Relaxed surfaces of CdMn2O4 (I41/amd)

Miller indices refer to the conventional cell with roughly a = 5.8 Å, c = 9.8 Å. A slab's termination, or an adsorbate's site, needn't be the most stable one. Unless it was free, the lattice is the bulk crystal's, which may come from another functional.

A (101) slab with Mn3O2 beyond the crystal's formula (Cd4Mn11O18, net moment 7 μB), relaxed in r2SCAN:
33
Lattice="5.8076 0 0 -2.8587 5.734 0 0 0 26.402" pbc="T T F"
O 1.47 5.628 7.204
Mn 0.01 4.699 8.174
Mn 2.803 4.71 8.2
Mn 4.334 1.595 8.261
O -1.517 3.577 8.743
O 1.441 3.842 9.291
O -0.154 0.554 9.503
O 2.999 0.59 9.496
Cd 1.418 1.89 10.118
Mn 1.428 5.673 10.737
Cd -1.504 3.877 11.112
O 4.276 1.874 12.026
O 0.135 5.016 11.995
O 2.677 5.012 12.018
O 1.371 2.121 12.255
Mn -0.09 1.323 13.201
Mn 2.814 1.323 13.201
Mn 1.384 4.19 13.201
O 4.256 0.526 14.147
O 1.351 0.773 14.376
O 0.091 3.369 14.384
O 2.633 3.365 14.407
Cd -1.535 4.504 15.29
Mn 1.34 2.708 15.665
Cd 4.209 0.757 16.284
O -0.026 2.093 16.899
O 2.628 2.057 16.906
O 1.327 4.539 17.111
O -1.522 4.804 17.659
Mn 1.294 1.052 18.141
Mn -0.034 3.67 18.202
Mn 2.759 3.682 18.228
O 1.298 2.752 19.198

A (101) slab with Mn6O6 beyond the crystal's formula (Cd8Mn22O38, net moment 14 μB), relaxed in r2SCAN:
68
Lattice="5.8076 0 0 0.0902 11.468 0 0 0 26.72" pbc="T T F"
O 4.333 5.434 7.367
O 1.433 5.623 7.366
O 4.443 11.342 7.43
Mn 2.902 4.715 8.219
Mn 5.776 4.715 8.218
Mn 1.448 7.287 8.43
Mn 2.911 10.445 8.388
Mn 5.687 10.443 8.437
Mn 4.343 1.625 8.456
O 1.364 9.331 8.914
O 4.333 3.538 9.021
O 1.43 3.8 9.114
O 4.367 9.498 9.367
O 5.688 0.539 9.668
O 3.001 0.612 9.678
O 0.148 6.281 9.697
O 2.74 6.272 9.711
Cd 1.426 1.998 10.223
Cd 4.349 7.546 10.248
Mn 4.29 -0.001 10.931
Mn 1.426 5.705 10.927
Cd 4.308 3.909 11.258
Cd 1.444 9.611 11.309
O 3.088 10.769 12.148
O 4.279 1.873 12.188
O 0.137 5.008 12.18
O 2.68 5.001 12.204
O 1.417 7.609 12.19
O 5.624 10.761 12.18
O 1.372 2.1 12.381
O 4.32 7.847 12.397
Mn 2.814 1.323 13.36
Mn 5.717 1.323 13.36
Mn 1.386 4.19 13.367
Mn 2.859 7.057 13.36
Mn 5.763 7.057 13.36
Mn 4.332 9.924 13.353
O 4.255 0.547 14.339
O 1.397 6.268 14.323
O 1.348 0.774 14.532
O 0.093 3.353 14.54
O 4.301 6.506 14.53
O 3.037 9.113 14.516
O 5.581 9.107 14.54
O 2.629 3.346 14.572
Cd 4.274 4.503 15.411
Cd 1.41 10.206 15.462
Mn 1.337 2.647 15.789
Mn 4.291 8.41 15.793
Cd 4.201 0.649 16.497
Cd 1.369 6.568 16.472
O 2.626 2.035 17.042
O 2.978 7.843 17.009
O 5.569 7.833 17.023
O 5.747 2.108 17.052
O 1.35 4.617 17.353
O 4.287 10.314 17.606
O 1.384 10.577 17.699
O 4.353 4.784 17.806
Mn 1.284 1.021 18.264
Mn 0.03 3.672 18.283
Mn 2.806 3.67 18.332
Mn 4.269 6.828 18.29
Mn 2.816 9.4 18.501
Mn 5.749 9.399 18.502
O 1.274 2.773 19.29
O 4.284 8.492 19.354
O 1.385 8.681 19.353

A (101) slab with Mn6O2 beyond the crystal's formula (Cd8Mn22O34, net moment 10 μB), relaxed in r2SCAN:
64
Lattice="6.4479 0 0 1.1356 10.3293 0 0 0 26.402" pbc="T T F"
O 2.919 6.711 7.104
O 2.496 3.014 7.604
Mn 2.841 4.914 8.008
Mn 1.446 7.32 8.179
Mn 4.394 7.337 8.198
Mn 6.788 9.811 8.562
Mn 1.074 2.494 8.732
Mn 3.975 2.504 8.659
O 6.166 8.031 8.833
O 4.144 0.597 9.09
O 1.439 5.648 9.289
O 0.503 0.653 9.399
O 4.166 5.674 9.421
O 5.713 2.905 9.501
O 2.925 8.04 9.543
Cd 3.554 10.044 10.036
Cd 6.054 5.02 10.125
Mn 2.99 6.515 10.696
Mn 5.734 1.443 10.773
Cd 2.722 3.157 11.087
Cd 6.547 8.246 11.199
O 6.812 10.283 11.947
O 4.529 2.196 12.04
O 3.036 5.104 12.013
O 1.868 7.352 12.029
O 4.751 7.367 12.009
O 0.948 2.228 12.077
O 3.645 10.102 12.204
O 6.293 4.901 12.257
Mn 3.59 8.426 13.147
Mn 1.136 0.685 13.201
Mn 4.36 0.685 13.201
Mn 1.703 5.85 13.201
Mn 4.927 5.85 13.201
Mn 6.264 3.274 13.255
O 3.562 6.799 14.145
O 6.209 1.599 14.198
O 2.459 9.473 14.324
O 1.539 4.349 14.373
O 5.103 4.333 14.393
O 6.818 6.597 14.389
O 5.326 9.504 14.362
O 3.042 1.417 14.455
Cd 3.307 3.454 15.203
Cd 7.133 8.544 15.315
Mn 4.121 10.257 15.629
Mn 6.865 5.185 15.706
Cd 3.8 6.68 16.277
Cd 6.301 1.657 16.366
O 0.482 3.66 16.859
O 4.142 8.796 16.901
O 1.768 0.718 17.003
O 5.688 6.026 16.981
O 1.968 6.053 17.113
O 4.575 0.774 17.312
O 3.689 3.669 17.569
Mn 2.333 9.206 17.67
Mn 5.88 9.196 17.743
Mn 3.067 1.889 17.84
Mn 1.96 4.381 18.223
Mn 5.461 4.364 18.204
Mn 7.014 6.786 18.394
O 7.359 8.686 18.798
O 6.935 4.989 19.298

A (101) slab with Cd5Mn2O2 beyond the crystal's formula (Cd12Mn16O30), relaxed in r2SCAN:
58
Lattice="6.4479 0 0 1.1356 10.3293 0 0 0 25.6468" pbc="T T F"
Cd 2.949 9.251 7.158
Cd 5.522 1.934 7.851
Mn 3.229 6.556 8.009
Cd 3.096 2.899 8.556
Cd 6.571 8.385 8.653
O 5.76 0.077 9.058
O 1.04 2.319 9.104
O 4.755 7.367 9.095
O 3.054 4.982 9.17
O 1.882 7.353 9.236
O 3.61 10.05 9.247
O 6.329 4.929 9.329
Mn 1.127 0.691 10.212
Mn 6.422 3.371 10.348
Mn 1.696 5.791 10.308
Mn 4.975 5.807 10.298
Mn 3.621 8.471 10.335
Mn 4.389 0.692 10.353
O 6.204 1.661 11.217
O 3.616 6.794 11.283
O 2.439 9.529 11.433
O 2.957 1.456 11.48
O 1.512 4.313 11.542
O 5.17 4.306 11.469
O 6.843 6.568 11.506
O 5.23 9.415 11.531
Cd 7.098 8.584 12.244
Cd 3.35 3.424 12.286
Mn 2.987 0.042 12.78
Mn 6.868 5.229 12.867
Cd 6.505 1.847 13.361
Cd 3.892 7.017 13.403
O 1.895 0.958 14.105
O 5.76 6.186 14.116
O 4.147 9.032 14.141
O 4.685 0.965 14.178
O 0.449 3.815 14.167
O 2.104 6.071 14.213
O 3.65 3.61 14.43
O 7.375 8.807 14.364
Mn 3.432 1.9 15.298
Mn 5.465 4.579 15.294
Mn 0.922 7.129 15.311
Mn 2.847 9.81 15.339
Mn 6.015 9.793 15.349
Mn 2.28 4.58 15.434
O 3.526 0.342 16.318
O 0.932 5.55 16.4
O 2.66 8.247 16.411
O 0.352 0.289 16.477
O 2.366 2.952 16.543
O 4.095 5.194 16.588
O 6.235 8.233 16.552
Cd 4.419 7.216 16.993
Cd 0.311 2.372 17.09
Mn 1.313 9.045 17.638
Cd 4.332 3.337 17.796
Cd 1.593 6.35 18.488

A (101) slab with Cd4Mn2O2 beyond the crystal's formula (Cd14Mn22O42, net moment 10 μB), relaxed in r2SCAN:
78
Lattice="6.4479 0 0 1.1356 10.3293 0 0 0 30.6542" pbc="T T F"
Cd 3.154 6.358 8.004
Cd 7.083 7.615 8.237
Cd 3.072 3.677 8.684
O 5.002 7.532 9.078
O 4.65 2.385 9.337
O 1.312 2.494 9.301
O 2.96 0.061 9.398
O 6.6 5.173 9.38
Mn 6.336 3.372 10.148
Mn 3.923 8.672 10.228
Mn 1.453 0.907 10.288
Mn 5.183 6.022 10.298
Mn 4.458 0.901 10.363
Mn 1.765 5.91 10.481
O 6.236 1.514 11.127
O 3.55 6.879 11.053
O 2.55 9.537 11.185
O 5.172 4.427 11.334
O 5.385 9.649 11.525
O 6.719 6.725 11.632
O 2.939 1.536 11.675
O 1.488 4.335 11.671
Cd 3.407 3.559 12.213
Cd 7.24 8.752 12.176
Mn 3.094 0.131 12.885
Mn 6.807 5.249 12.866
Cd 6.567 1.861 13.303
Cd 3.886 7.021 13.305
O 5.652 6.088 14.15
O 4.187 9.005 14.127
O 1.882 0.911 14.157
O 4.747 0.955 14.175
O 6.816 3.833 14.153
O 2.088 6.115 14.157
O 0.981 8.819 14.329
O 3.639 3.64 14.36
Mn 2.271 4.586 15.327
Mn 5.495 4.586 15.327
Mn 0.934 7.165 15.304
Mn 2.839 9.75 15.327
Mn 6.063 9.75 15.327
Mn 3.608 2.006 15.35
O 3.561 0.352 16.325
O 0.904 5.531 16.294
O 0.355 0.167 16.528
O 2.454 3.057 16.497
O 5.338 3.083 16.505
O 4.175 5.338 16.501
O 6.243 8.216 16.479
O 2.66 8.26 16.497
Cd 0.656 2.151 17.349
Cd 4.423 7.311 17.351
Mn 4.183 3.922 17.788
Mn 1.449 9.041 17.769
Cd 1.135 5.613 18.442
Cd 3.751 0.419 18.479
O 4.271 2.447 19.023
O 3.054 4.836 18.983
O 1.603 7.635 18.979
O 6.741 9.852 19.129
O 5.818 4.744 19.32
O 4.754 7.657 19.528
O 3.128 9.964 19.469
O 0.993 2.293 19.601
Mn 2.777 3.261 20.173
Mn 6.532 8.27 20.291
Mn 0.62 0.499 20.426
Mn 5.807 3.149 20.357
Mn 3.089 8.264 20.367
Mn 4.654 5.799 20.506
O 4.39 3.998 21.274
O 6.34 6.786 21.317
O 1.583 9.11 21.256
O 3.23 6.677 21.353
O 5.988 1.639 21.576
Cd 1.47 5.494 21.97
Cd 3.907 1.556 22.417
Cd 1.388 2.814 22.65

A (101) slab with Mn2O4 beyond the crystal's formula (Cd10Mn22O44, net moment 10 μB), relaxed in r2SCAN:
76
Lattice="6.4479 0 0 1.1356 10.3293 0 0 0 28.1505" pbc="T T F"
Cd 5.776 4.553 7.539
O 5.82 6.574 8.027
O 1.177 3.709 8.148
O 3.93 3.688 8.092
O 5.73 1.424 8.248
O 2.831 6.283 8.17
O 1.356 8.874 8.152
Mn 1.205 7.233 8.894
Mn 2.609 4.633 9.034
Mn 4.196 2.161 9.145
Mn 4.424 7.15 9.066
Mn 6.665 9.92 9.088
Mn 0.797 2.162 9.206
O 6.052 8.214 9.887
O 2.519 2.825 9.978
O 4.173 0.535 10.09
O 1.36 5.665 10.102
O 3.96 5.377 10.294
O 3.118 7.86 10.293
O 0.57 0.634 10.363
O 5.706 2.852 10.475
Cd 3.53 9.888 10.866
Cd 5.994 4.911 10.973
Mn 2.975 6.44 11.558
Mn 5.79 1.419 11.671
Cd 6.523 8.303 12.063
Cd 2.781 3.083 12.151
O 1.867 7.338 12.844
O 3.01 5.087 12.908
O 4.736 7.337 12.87
O 6.859 10.28 12.9
O 0.955 2.238 12.973
O 4.579 2.202 12.95
O 3.628 10.075 13.041
O 6.292 4.907 13.114
Mn 3.588 8.418 14.01
Mn 1.136 0.685 14.075
Mn 4.36 0.685 14.075
Mn 6.267 3.282 14.14
Mn 1.703 5.85 14.075
Mn 4.927 5.85 14.075
O 3.562 6.794 15.037
O 6.226 1.626 15.11
O 6.844 6.613 15.243
O 2.452 9.462 15.177
O 5.275 9.499 15.2
O 2.995 1.42 15.25
O 1.54 4.362 15.306
O 5.119 4.363 15.28
Cd 7.073 8.617 15.999
Cd 3.332 3.397 16.088
Mn 4.065 10.281 16.48
Mn 6.88 5.26 16.592
Cd 3.861 6.79 17.177
Cd 6.324 1.812 17.285
O 4.149 8.849 17.676
O 1.701 0.737 17.788
O 6.736 3.84 17.858
O 5.895 6.323 17.856
O 2.047 6.035 18.048
O 4.546 0.836 18.061
O 7.336 8.875 18.173
O 3.802 3.486 18.263
Mn 2.61 9.539 18.945
Mn 5.659 9.54 19.005
Mn 3.189 1.78 19.062
Mn 5.431 4.55 19.084
Mn 0.797 7.067 19.116
Mn 2.202 4.467 19.256
O 4.125 10.276 19.902
O 2.051 2.826 19.998
O 7.023 5.417 19.98
O 2.229 7.991 20.002
O 4.035 5.126 20.124
O 5.925 8.012 20.059
Cd 4.079 7.147 20.611

A (101) slab with Mn4O4 beyond the crystal's formula (Cd10Mn24O44), relaxed in r2SCAN:
78
Lattice="5.8076 0 0 0.0902 11.468 0 0 0 29.4024" pbc="T T F"
Mn 4.564 3.506 7.608
Cd 1.618 1.068 8.087
O 5.645 2.121 8.338
O 3.117 2.439 8.483
O 1.513 10.507 8.457
O 4.337 5.115 8.621
O 4.398 10.8 8.602
O 1.418 5.405 8.836
Mn 4.363 1.441 9.562
Mn 2.979 10.098 9.593
Mn 5.836 10.086 9.569
Mn 2.862 4.508 9.742
Mn 5.782 4.581 9.785
Mn 1.464 7.138 9.844
O 1.497 9.086 10.468
O 4.351 3.581 10.627
O 3.046 0.582 10.749
O 4.41 9.489 10.7
O 5.597 0.543 10.774
O 1.419 3.818 10.82
O 0.126 6.222 11.1
O 2.756 6.196 11.108
Cd 1.408 1.801 11.557
Cd 4.331 7.53 11.592
Mn 4.382 11.456 12.106
Mn 1.427 5.624 12.341
Cd 1.447 9.558 12.691
Cd 4.308 3.903 12.761
O 3.093 10.803 13.37
O 5.619 10.8 13.4
O 4.274 1.845 13.538
O 1.417 7.569 13.537
O 0.145 5.003 13.644
O 1.37 2.102 13.712
O 2.67 4.994 13.661
O 4.321 7.832 13.71
Mn 4.333 9.944 14.58
Mn 2.814 1.323 14.701
Mn 5.717 1.323 14.701
Mn 2.859 7.057 14.701
Mn 5.763 7.057 14.701
Mn 1.385 4.17 14.822
O 4.257 0.545 15.69
O 1.396 6.282 15.692
O 3.047 9.121 15.741
O 5.573 9.112 15.758
O 1.353 0.802 15.865
O 4.3 6.546 15.866
O 0.098 3.314 16.002
O 2.625 3.311 16.032
Cd 1.409 10.212 16.642
Cd 4.271 4.557 16.711
Mn 4.29 8.491 17.061
Mn 1.335 2.659 17.297
Cd 4.219 0.846 17.845
Cd 1.387 6.585 17.811
O 2.961 7.918 18.295
O 5.591 7.892 18.302
O 0.03 2.103 18.629
O 4.299 10.297 18.582
O 2.581 2.065 18.654
O 1.307 4.626 18.702
O 1.367 10.533 18.776
O 4.221 5.029 18.934
Mn 4.253 6.977 19.558
Mn 5.743 9.534 19.618
Mn 2.856 9.607 19.66
Mn 1.264 1.206 19.84
Mn 2.738 4.017 19.809
Mn 5.689 4.029 19.834
O 4.3 8.71 20.566
O 1.319 3.315 20.8
O 1.38 9 20.781
O 2.51 0.208 20.919
O 4.205 3.608 20.946
O 5.789 0.526 21.064
Cd 4.009 1.578 21.315
Mn 1.154 10.608 21.794

A (101) slab with Mn3O4 beyond the crystal's formula (Cd4Mn11O20, net moment 5 μB), relaxed in r2SCAN:
35
Lattice="5.8076 0 0 -2.8587 5.734 0 0 0 26.72" pbc="T T F"
O -1.464 5.449 7.429
O 1.434 5.702 7.459
Mn -0.034 4.749 8.296
Mn 2.924 4.745 8.299
Mn 4.328 1.565 8.494
O -1.468 3.509 9.032
O 1.44 3.91 9.245
O -0.195 0.64 9.731
O 2.987 0.641 9.717
Cd 1.4 2.004 10.209
Mn 1.42 5.733 10.936
Cd -1.502 3.886 11.296
O 4.274 1.882 12.215
O 0.137 5.017 12.166
O 2.673 5.012 12.183
O 1.371 2.142 12.394
Mn -0.09 1.323 13.36
Mn 2.814 1.323 13.36
Mn 1.384 4.19 13.36
O 4.256 0.505 14.326
O 1.353 0.765 14.505
O 0.095 3.368 14.537
O 2.631 3.363 14.554
Cd -1.538 4.495 15.424
Mn 1.348 2.648 15.784
Cd 4.228 0.643 16.511
O 0.015 2.006 16.989
O 2.64 2.006 17.004
O 1.329 4.471 17.475
O -1.571 4.871 17.688
Mn 1.299 1.082 18.226
Mn -0.156 3.636 18.421
Mn 2.802 3.632 18.424
O 1.334 2.679 19.261
O 4.233 2.931 19.291
